Relaxed crystal structures

Y2Fe5Ni3B2 (P6mm), relaxed in r2SCAN:
{"group": "P6mm", "cell": {"a": 5.084, "c": 6.912}, "sites": [["Y", "1a", 0, 0, 0], ["Y", "1a", 0, 0, 0.4999], ["Fe", "2b", "1/3", "2/3", 0.0183], ["Fe", "3c", 0.5, 0, 0.7275], ["Ni", "3c", 0.5, 0, 0.3057], ["B", "2b", "1/3", "2/3", 0.5126]]}

FeNiAs2 (P21/m), relaxed in r2SCAN:
{"group": "P2_1/m", "cell": {"a": 5.281, "b": 3.509, "c": 6.138, "beta": 90.71}, "sites": [["Fe", "2e", 0.0035, 0.25, 0.2146], ["Ni", "2e", 0.5065, 0.25, 0.2734], ["As", "2e", 0.2252, 0.25, 0.5784], ["As", "2e", 0.7141, 0.25, 0.9164]]}

Ba2Fe3NiAs4 (Ibam), relaxed in r2SCAN:
{"group": "Ibam", "cell": {"a": 5.793, "b": 11.177, "c": 12.976}, "sites": [["Ba", "8j", 0.249, 0.1234, 0], ["Ni", "4a", 0, 0, 0.25], ["Fe", "4b", 0.5, 0, 0.25], ["Fe", "8g", 0, 0.2531, 0.25], ["As", "16k", 0.2572, 0.3757, 0.1474]]}

Ca2Fe3NiAs4 (Ibam), relaxed in r2SCAN:
{"group": "Ibam", "cell": {"a": 5.62, "b": 10.849, "c": 11.882}, "sites": [["Ca", "8j", 0.2474, 0.1236, 0], ["Ni", "4a", 0, 0, 0.25], ["Fe", "4b", 0.5, 0, 0.25], ["Fe", "8g", 0, 0.2535, 0.25], ["As", "16k", 0.2579, 0.3757, 0.1338]]}

Sr2Fe3NiAs4 (Ccce), relaxed in r2SCAN:
{"group": "Ccce", "origin": 1, "cell": {"a": 5.686, "b": 12.428, "c": 11.006}, "sites": [["Sr", "8h", 0.25, 0.25, 0.1239], ["Ni", "4a", 0, 0, 0], ["Fe", "4b", 0, 0, 0.5], ["Fe", "8g", 0, 0, 0.2539], ["As", "16i", 0.2586, 0.11, 0.3756]]}

Ba2Fe3NiAs4 (P-1), relaxed in r2SCAN:
{"group": "P-1", "cell": {"a": 8.026, "b": 8.027, "c": 7.134, "alpha": 106.93, "beta": 73.23, "gamma": 91.89}, "sites": [["Ba", "2i", 0.2459, -0.0006, 0.5044], ["Ba", "2i", 0.2491, 0.5017, 0.5018], ["Ni", "2i", 0.1246, 0.8744, 0.0008], ["Fe", "2i", 0.3723, 0.6282, 0.0007], ["Fe", "2i", 0.3784, 0.129, 0.0005], ["Fe", "2i", 0.1275, 0.3781, 0.0005], ["As", "2i", 0.076, 0.173, 0.1952], ["As", "2i", 0.5779, 0.171, 0.2063], ["As", "2i", 0.0686, 0.6809, 0.2084], ["As", "2i", 0.5702, 0.6751, 0.2126]]}

Sr2Fe3NiAs4 (P-1), relaxed in r2SCAN:
{"group": "P-1", "cell": {"a": 7.925, "b": 7.926, "c": 6.832, "alpha": 107.39, "beta": 72.64, "gamma": 91.74}, "sites": [["Sr", "2i", 0.2471, 0.0003, 0.5044], ["Sr", "2i", 0.2493, 0.5027, 0.5017], ["Ni", "2i", 0.1219, 0.8786, 0.0037], ["Fe", "2i", 0.3717, 0.6293, 0.0014], ["Fe", "2i", 0.3771, 0.1297, 0.004], ["Fe", "2i", 0.1271, 0.3795, 0.0022], ["As", "2i", 0.0711, 0.1802, 0.2129], ["As", "2i", 0.5767, 0.1732, 0.2183], ["As", "2i", 0.0642, 0.6864, 0.2224], ["As", "2i", 0.5675, 0.6778, 0.2241]]}

Ba3Fe4Ni2As6 (C2/m), relaxed in r2SCAN:
{"group": "C2/m", "cell": {"a": 5.753, "b": 16.714, "c": 7.088, "beta": 113.49}, "sites": [["Ba", "2c", 0, 0, 0.5], ["Ba", "4h", 0, 0.3352, 0.5], ["Ni", "4g", 0, 0.0842, 0], ["Fe", "4g", 0, 0.4126, 0], ["Fe", "4g", 0, 0.2527, 0], ["As", "4i", 0.344, 0, 0.1951], ["As", "8j", 0.3628, 0.3332, 0.2095]]}

K3Fe4Ni2As6 (C2/m), relaxed in r2SCAN:
{"group": "C2/m", "cell": {"a": 5.428, "b": 16.538, "c": 7.452, "beta": 111.57}, "sites": [["K", "2c", 0, 0, 0.5], ["K", "4h", 0, 0.3339, 0.5], ["Ni", "4g", 0, 0.0834, 0], ["Fe", "4g", 0, 0.4154, 0], ["Fe", "4g", 0, 0.2483, 0], ["As", "4i", 0.3452, 0, 0.1904], ["As", "8j", 0.3501, 0.3348, 0.2031]]}

Ti2Fe3Ni (P63/mmc), relaxed in r2SCAN:
{"group": "P6_3/mmc", "cell": {"a": 4.797, "c": 7.851}, "sites": [["Ti", "4f", "1/3", "2/3", 0.06], ["Ni", "2a", 0, 0, 0], ["Fe", "6h", 0.8305, 0.661, 0.25]]}
